Relaxed crystal structures

Sc6Rh5 (Immm), relaxed in r2SCAN:
{"group": "Immm", "cell": {"a": 4.543, "b": 6.318, "c": 13.675}, "sites": [["Sc", "4g", 0, 0.2549, 0], ["Sc", "8l", 0, 0.2464, 0.3348], ["Rh", "2b", 0, 0.5, 0.5], ["Rh", "4i", 0, 0, 0.1642], ["Rh", "4j", 0.5, 0, 0.329]]}

Sc6Rh5 (I4/mmm), relaxed in r2SCAN:
{"group": "I4/mmm", "cell": {"a": 3.214, "c": 36.696}, "sites": [["Rh", "2a", 0, 0, 0], ["Rh", "4e", 0, 0, 0.0875], ["Rh", "4e", 0, 0, 0.1753], ["Sc", "4e", 0, 0, 0.4562], ["Sc", "4e", 0, 0, 0.3686], ["Sc", "4e", 0, 0, 0.2813]]}

Ba4Ca3 (I4/mmm), relaxed in r2SCAN:
{"group": "I4/mmm", "cell": {"a": 4.795, "c": 34.493}, "sites": [["Ba", "4e", 0, 0, 0.2925], ["Ba", "4e", 0, 0, 0.4309], ["Ca", "2a", 0, 0, 0], ["Ca", "4e", 0, 0, 0.1384]]}

NbGe2 (P6222), relaxed in revTPSS:
{"group": "P6_222", "cell": {"a": 4.936, "c": 6.763}, "sites": [["Nb", "3c", 0.5, 0, 0], ["Ge", "6i", 0.1636, 0.3272, 0]]}
